Relaxed structures: P63/mmc BN(0001) on P63mc CdSe(0001)B

12 cells of BN(0001) on 4 of CdSe(0001)B, with [01-10] along [11-20]; the film is strained by −0.1% and −0.1% in the plane and +0.4% along its normal. The learned potential PET-MAD placed the film on the substrate, for up to three pairs of terminations. DFT then relaxed up to 6 Å on each side of the interface, with the rest of the substrate held and the rest of the film rigid, and the same atoms of each slab alone.

The interface (72 B, 28 Cd, 72 N and 28 Se atoms), relaxed in r2SCAN+rVV10:
200
Lattice="8.6569 0 0 4.3285 7.4971 0 0 0 56" pbc="T T F"
Se 6.492 0.997 7.274
Se 2.164 1.26 7.313
Cd 4.493 2.607 7.283
Cd 8.494 2.604 7.286
Se 4.094 5.141 7.283
Se 8.878 5.14 7.283
Cd 6.485 6.068 7.289
Cd 6.494 1.196 9.905
Cd 4.28 5.027 9.915
Cd 8.703 5.027 9.914
Cd 2.165 1.254 9.988
Se 4.347 2.511 10.818
Se 8.636 2.511 10.818
Se 6.49 6.231 10.819
Se 10.819 6.251 10.883
Cd 4.329 2.499 13.484
Cd 8.657 2.499 13.484
Cd 6.493 6.248 13.484
Cd 10.821 6.248 13.484
Se 2.164 1.25 14.356
Se 6.493 1.25 14.356
Se 4.329 4.998 14.356
Se 8.657 4.998 14.356
Cd 2.164 1.25 17.008
Cd 6.493 1.25 17.008
Cd 4.329 4.998 17.008
Cd 8.657 4.998 17.008
Se 4.329 2.499 17.88
Se 8.657 2.499 17.88
Se 6.493 6.248 17.88
Se 10.821 6.248 17.88
Cd 4.329 2.499 20.532
Cd 8.657 2.499 20.532
Cd 6.493 6.248 20.532
Cd 10.821 6.248 20.532
Se 2.164 1.25 21.404
Se 6.493 1.25 21.404
Se 4.329 4.998 21.404
Se 8.657 4.998 21.404
Cd 2.164 1.25 24.057
Cd 6.493 1.25 24.057
Cd 4.329 4.998 24.057
Cd 8.657 4.998 24.057
Se 8.656 2.504 24.88
Se 6.496 6.244 24.876
Se 10.815 6.244 24.877
Se 4.328 2.497 25.034
Cd 8.646 2.674 27.5
Cd 6.643 6.151 27.495
Cd 10.665 6.153 27.496
Cd 4.321 2.481 27.704
Se 2.091 1.208 28.479
Se 6.558 1.205 28.483
Se 4.329 5.062 28.466
Se 8.655 4.997 28.667
Cd 4.327 7.478 29.511
N 4.354 7.445 32.009
B 3.636 1.197 32.115
B 7.949 1.214 32.115
B 1.47 2.448 32.117
N 4.354 2.447 32.105
B 5.795 2.45 32.116
N 8.681 2.448 32.114
N 2.189 3.695 32.112
B 3.63 3.693 32.114
N 6.517 3.697 32.113
B 7.959 3.703 32.122
B 5.796 4.943 32.115
B 10.12 4.942 32.121
B 3.623 6.177 32.11
N 6.519 6.195 32.111
B 7.966 6.193 32.12
N 10.845 6.194 32.112
B 5.817 7.446 32.109
N 8.683 7.444 32.114
B 10.122 7.446 32.119
N 2.191 1.197 32.153
N 6.517 1.198 32.158
N 4.353 4.945 32.152
N 8.682 4.946 32.169
B 2.194 1.201 35.4
N 3.637 1.2 35.403
B 6.522 1.2 35.4
N 7.966 1.2 35.397
B 4.359 2.45 35.403
N 5.801 2.45 35.403
B 8.687 2.45 35.401
N 1.473 2.45 35.402
B 2.194 3.7 35.403
N 3.637 3.699 35.403
B 6.523 3.699 35.403
N 7.965 3.699 35.404
B 4.359 4.948 35.4
N 5.802 4.949 35.402
B 8.687 4.949 35.403
N 10.13 4.949 35.404
N 3.637 6.199 35.397
B 6.523 6.198 35.401
N 7.965 6.198 35.404
B 10.85 6.199 35.401
B 4.359 7.448 35.401
N 5.801 7.448 35.397
B 8.686 7.448 35.403
N 10.129 7.448 35.402
N 2.191 1.217 38.712
B 3.634 1.217 38.712
N 6.52 1.217 38.712
B 7.963 1.217 38.712
B 1.47 2.467 38.712
N 4.355 2.467 38.712
B 5.798 2.467 38.712
N 8.684 2.467 38.712
N 2.191 3.716 38.712
B 3.634 3.716 38.712
N 6.52 3.716 38.712
B 7.963 3.716 38.712
N 4.355 4.966 38.712
B 5.798 4.966 38.712
N 8.684 4.966 38.712
B 10.127 4.966 38.712
B 3.634 6.215 38.712
N 6.52 6.215 38.712
B 7.963 6.215 38.712
N 10.848 6.215 38.712
N 4.355 7.465 38.712
B 5.798 7.465 38.712
N 8.684 7.465 38.712
B 10.127 7.465 38.712
B 2.191 1.217 41.959
N 3.634 1.217 41.959
B 6.52 1.217 41.959
N 7.963 1.217 41.959
N 1.47 2.467 41.959
B 4.355 2.467 41.959
N 5.798 2.467 41.959
B 8.684 2.467 41.959
B 2.191 3.716 41.959
N 3.634 3.716 41.959
B 6.52 3.716 41.959
N 7.963 3.716 41.959
B 4.355 4.966 41.959
N 5.798 4.966 41.959
B 8.684 4.966 41.959
N 10.127 4.966 41.959
N 3.634 6.215 41.959
B 6.52 6.215 41.959
N 7.963 6.215 41.959
B 10.848 6.215 41.959
B 4.355 7.465 41.959
N 5.798 7.465 41.959
B 8.684 7.465 41.959
N 10.127 7.465 41.959
N 2.19 1.201 45.329
B 3.633 1.2 45.329
N 6.519 1.201 45.329
B 7.961 1.2 45.329
B 1.469 2.45 45.329
B 5.797 2.45 45.329
N 4.354 2.45 45.329
N 8.683 2.45 45.329
N 2.19 3.7 45.329
B 3.633 3.7 45.329
N 6.519 3.7 45.329
B 7.961 3.7 45.329
N 4.354 4.949 45.329
B 5.797 4.949 45.329
N 8.683 4.949 45.329
B 10.126 4.949 45.329
B 3.633 6.199 45.329
N 6.519 6.199 45.329
B 7.961 6.199 45.329
N 10.847 6.199 45.329
N 4.354 7.448 45.329
B 5.797 7.448 45.329
N 8.683 7.448 45.329
B 10.126 7.448 45.329
B 2.2 1.214 48.652
N 3.643 1.214 48.652
B 6.529 1.214 48.652
N 7.971 1.214 48.652
N 1.479 2.464 48.652
B 4.364 2.463 48.652
N 5.807 2.464 48.652
B 8.693 2.463 48.652
B 2.2 3.713 48.652
N 3.643 3.713 48.652
B 6.529 3.713 48.652
N 7.971 3.713 48.652
B 4.364 4.963 48.652
N 5.807 4.963 48.652
B 8.693 4.963 48.652
N 10.136 4.963 48.652
N 3.643 6.212 48.652
B 6.529 6.212 48.652
N 7.971 6.212 48.652
B 10.857 6.212 48.652
B 4.364 7.462 48.652
N 5.807 7.462 48.652
B 8.693 7.462 48.652
N 10.136 7.462 48.652

The strained slab of P63/mmc BN(0001) alone (72 B and 72 N atoms), relaxed in r2SCAN+rVV10:
144
Lattice="8.6569 0 0 4.3285 7.4971 0 0 0 30.24" pbc="T T F"
N 2.211 1.2 6.801
B 3.654 1.2 6.801
N 6.54 1.2 6.801
B 7.983 1.2 6.801
B 1.49 2.449 6.801
N 4.375 2.45 6.801
B 5.819 2.449 6.801
N 8.704 2.449 6.801
N 2.211 3.699 6.801
B 3.655 3.699 6.801
N 6.54 3.699 6.801
B 7.983 3.699 6.801
N 4.376 4.948 6.801
B 5.819 4.948 6.801
N 8.704 4.948 6.801
B 10.147 4.949 6.801
B 3.655 6.198 6.801
N 6.54 6.198 6.801
B 7.983 6.198 6.801
N 10.868 6.198 6.801
N 4.375 7.447 6.801
B 5.819 7.447 6.801
N 8.704 7.447 6.801
B 10.147 7.447 6.801
B 2.199 1.203 10.134
N 3.642 1.204 10.134
B 6.527 1.203 10.134
N 7.97 1.203 10.134
N 1.478 2.453 10.134
B 4.363 2.453 10.134
N 5.806 2.453 10.134
B 8.692 2.453 10.134
B 2.199 3.702 10.134
N 3.642 3.702 10.134
B 6.528 3.702 10.134
N 7.971 3.702 10.134
B 4.364 4.952 10.134
N 5.807 4.952 10.134
B 8.692 4.952 10.134
N 10.135 4.952 10.134
N 3.642 6.201 10.134
B 6.528 6.201 10.134
N 7.971 6.201 10.134
B 10.856 6.202 10.134
B 4.363 7.451 10.134
N 5.806 7.451 10.134
B 8.691 7.451 10.134
N 10.134 7.451 10.134
N 2.2 1.207 13.499
B 3.642 1.207 13.499
N 6.528 1.207 13.499
B 7.971 1.207 13.499
B 1.478 2.457 13.499
N 4.364 2.457 13.499
B 5.807 2.457 13.499
N 8.692 2.457 13.499
N 2.2 3.706 13.499
B 3.642 3.706 13.499
N 6.528 3.706 13.499
B 7.971 3.706 13.499
N 4.364 4.956 13.499
B 5.807 4.956 13.499
N 8.692 4.956 13.499
B 10.135 4.956 13.499
B 3.642 6.205 13.499
N 6.528 6.205 13.499
B 7.971 6.205 13.499
N 10.856 6.205 13.499
N 4.364 7.455 13.499
B 5.807 7.455 13.499
N 8.692 7.455 13.499
B 10.135 7.455 13.499
B 2.2 1.207 16.746
N 3.642 1.207 16.746
B 6.528 1.207 16.746
N 7.971 1.207 16.746
N 1.478 2.457 16.746
B 4.364 2.457 16.746
N 5.807 2.457 16.746
B 8.692 2.457 16.746
B 2.2 3.706 16.746
N 3.642 3.706 16.746
B 6.528 3.706 16.746
N 7.971 3.706 16.746
B 4.364 4.956 16.746
N 5.807 4.956 16.746
B 8.692 4.956 16.746
N 10.135 4.956 16.746
N 3.642 6.205 16.746
B 6.528 6.205 16.746
N 7.971 6.205 16.746
B 10.856 6.205 16.746
B 4.364 7.455 16.746
N 5.807 7.455 16.746
B 8.692 7.455 16.746
N 10.135 7.455 16.746
N 2.198 1.191 20.117
B 3.641 1.191 20.116
N 6.527 1.191 20.117
B 7.97 1.191 20.116
B 1.477 2.44 20.116
N 4.363 2.441 20.117
B 5.806 2.44 20.116
N 8.691 2.441 20.117
N 2.198 3.69 20.117
B 3.641 3.69 20.116
N 6.527 3.69 20.117
B 7.97 3.69 20.116
N 4.363 4.94 20.117
B 5.806 4.939 20.116
N 8.691 4.94 20.117
B 10.134 4.939 20.116
B 3.641 6.189 20.116
N 6.527 6.189 20.117
B 7.97 6.189 20.116
N 10.855 6.189 20.117
N 4.363 7.439 20.117
B 5.806 7.438 20.116
N 8.691 7.439 20.117
B 10.134 7.438 20.116
B 2.208 1.204 23.439
N 3.651 1.204 23.44
B 6.537 1.204 23.439
N 7.98 1.204 23.44
N 1.487 2.454 23.44
B 4.373 2.454 23.439
N 5.815 2.454 23.44
B 8.701 2.454 23.439
B 2.208 3.703 23.439
N 3.651 3.703 23.44
B 6.537 3.703 23.439
N 7.98 3.703 23.44
B 4.373 4.953 23.439
N 5.816 4.953 23.44
B 8.701 4.953 23.439
N 10.144 4.953 23.44
N 3.651 6.202 23.44
B 6.537 6.202 23.439
N 7.98 6.202 23.44
B 10.865 6.202 23.439
B 4.373 7.452 23.439
N 5.816 7.452 23.44
B 8.701 7.452 23.439
N 10.144 7.452 23.44

The interface (72 B, 28 Cd, 72 N and 28 Se atoms), relaxed in r2SCAN+rVV10:
200
Lattice="8.6569 0 0 4.3285 7.4971 0 0 0 60.48" pbc="T T F"
Se 6.383 1.331 7.619
Cd 6.482 1.27 10.022
Cd 2.161 1.371 11.515
Cd 4.221 4.948 11.522
Cd 8.777 4.93 11.512
Se 4.492 2.409 11.645
Se 8.476 2.395 11.633
Se 6.501 6.246 11.594
Se 10.818 6.468 11.629
Cd 4.355 2.484 14.325
Cd 8.631 2.483 14.32
Cd 6.494 6.247 14.306
Cd 10.822 6.278 14.318
Se 2.164 1.25 15.155
Se 6.493 1.25 15.155
Se 4.329 4.998 15.155
Se 8.657 4.998 15.155
Cd 2.164 1.25 17.807
Cd 6.493 1.25 17.807
Cd 4.329 4.998 17.807
Cd 8.657 4.998 17.807
Se 4.329 2.499 18.679
Se 8.657 2.499 18.679
Se 6.493 6.248 18.679
Se 10.821 6.248 18.679
Cd 4.329 2.499 21.332
Cd 8.657 2.499 21.332
Cd 6.493 6.248 21.332
Cd 10.821 6.248 21.332
Se 2.164 1.25 22.203
Se 6.493 1.25 22.203
Se 4.329 4.998 22.203
Se 8.657 4.998 22.203
Cd 2.164 1.25 24.856
Cd 6.493 1.25 24.856
Cd 4.329 4.998 24.856
Cd 8.657 4.998 24.856
Se 4.329 2.499 25.728
Se 8.657 2.499 25.728
Se 6.493 6.248 25.728
Se 10.821 6.248 25.728
Cd 4.369 2.497 28.378
Cd 8.687 2.488 28.374
Cd 6.519 6.236 28.375
Cd 10.855 6.244 28.373
Se 2.201 1.243 29.17
Se 6.529 1.236 29.274
Se 4.353 4.997 29.276
Se 8.697 4.994 29.253
Cd 2.238 1.235 31.812
Cd 8.274 4.723 31.849
Cd 6.564 1.764 31.874
Cd 4.854 4.726 31.866
Se 4.322 2.447 32.922
Se 8.804 2.451 32.916
Se 6.568 6.318 32.919
N 6.286 0.115 36.211
B 7.731 0.117 36.238
B 5.564 1.366 36.249
B 9.892 3.862 36.244
B 3.402 5.114 36.235
N 10.615 5.113 36.211
N 4.124 6.363 36.225
N 8.451 6.362 36.243
B 9.892 6.362 36.226
N 1.96 0.117 36.273
B 3.403 0.116 36.266
B 1.238 1.365 36.27
N 4.122 1.366 36.278
N 8.452 1.364 36.274
N 1.959 2.615 36.258
B 3.402 2.616 36.267
N 6.287 2.615 36.255
B 7.73 2.614 36.263
N 4.123 3.867 36.265
B 5.566 3.865 36.268
N 8.451 3.864 36.263
N 6.286 5.114 36.281
B 7.728 5.112 36.263
B 5.568 6.364 36.258
N 9.966 6.364 39.548
B 2.033 0.115 39.554
N 3.475 0.116 39.553
B 6.361 0.115 39.551
N 7.804 0.115 39.551
N 1.31 1.364 39.554
B 4.195 1.366 39.553
N 5.638 1.363 39.552
B 8.525 1.365 39.552
B 2.032 2.614 39.553
N 3.474 2.615 39.554
B 6.36 2.612 39.553
N 7.803 2.614 39.554
B 4.197 3.864 39.553
N 5.64 3.862 39.554
B 8.525 3.863 39.552
N 9.968 3.864 39.551
N 3.474 5.112 39.551
B 6.359 5.112 39.554
N 7.802 5.112 39.553
B 10.688 5.114 39.55
B 4.196 6.362 39.553
N 5.639 6.363 39.555
B 8.523 6.362 39.552
N 2.052 0.116 42.781
B 3.495 0.116 42.781
N 6.381 0.116 42.781
B 7.824 0.116 42.781
B 1.331 1.366 42.781
N 4.217 1.366 42.781
B 5.659 1.366 42.781
N 8.545 1.366 42.781
N 2.052 2.615 42.781
B 3.495 2.615 42.781
N 6.381 2.615 42.781
B 7.824 2.615 42.781
N 4.217 3.865 42.781
B 5.659 3.865 42.781
N 8.545 3.865 42.781
B 9.988 3.865 42.781
B 3.495 5.114 42.781
N 6.381 5.114 42.781
B 7.824 5.114 42.781
N 10.709 5.114 42.781
N 4.217 6.364 42.781
B 5.659 6.364 42.781
N 8.545 6.364 42.781
B 9.988 6.364 42.781
B 2.052 0.116 46.028
N 3.495 0.116 46.028
B 6.381 0.116 46.028
N 7.824 0.116 46.028
N 1.331 1.366 46.028
B 4.217 1.366 46.028
N 5.659 1.366 46.028
B 8.545 1.366 46.028
B 2.052 2.615 46.028
N 3.495 2.615 46.028
B 6.381 2.615 46.028
N 7.824 2.615 46.028
B 4.217 3.865 46.028
N 5.659 3.865 46.028
B 8.545 3.865 46.028
N 9.988 3.865 46.028
N 3.495 5.114 46.028
B 6.381 5.114 46.028
N 7.824 5.114 46.028
B 10.709 5.114 46.028
B 4.217 6.364 46.028
N 5.659 6.364 46.028
B 8.545 6.364 46.028
N 9.988 6.364 46.028
N 2.051 0.1 49.399
B 3.494 0.1 49.398
N 6.38 0.1 49.399
B 7.823 0.1 49.398
B 1.33 1.349 49.398
N 4.215 1.349 49.399
B 5.658 1.349 49.398
N 8.544 1.349 49.399
N 2.051 2.599 49.399
B 3.494 2.599 49.398
N 6.38 2.599 49.399
B 7.823 2.599 49.398
N 4.215 3.849 49.399
B 5.658 3.848 49.398
N 8.544 3.849 49.399
B 9.987 3.848 49.398
B 3.494 5.098 49.398
N 6.38 5.098 49.399
B 7.823 5.098 49.398
N 10.708 5.098 49.399
N 4.215 6.348 49.399
B 5.658 6.347 49.398
N 8.544 6.348 49.399
B 9.987 6.347 49.398
B 2.061 0.113 52.721
N 3.504 0.113 52.721
B 6.39 0.113 52.721
N 7.832 0.113 52.721
N 1.34 1.363 52.721
B 4.226 1.363 52.721
N 5.668 1.363 52.721
B 8.554 1.363 52.721
B 2.061 2.612 52.721
N 3.504 2.612 52.721
B 6.39 2.612 52.721
N 7.832 2.612 52.721
B 4.226 3.862 52.721
N 5.668 3.862 52.721
B 8.554 3.862 52.721
N 9.997 3.862 52.721
N 3.504 5.111 52.721
B 6.39 5.111 52.721
N 7.832 5.111 52.721
B 10.718 5.111 52.721
B 4.226 6.361 52.721
N 5.668 6.361 52.721
B 8.554 6.361 52.721
N 9.997 6.361 52.721
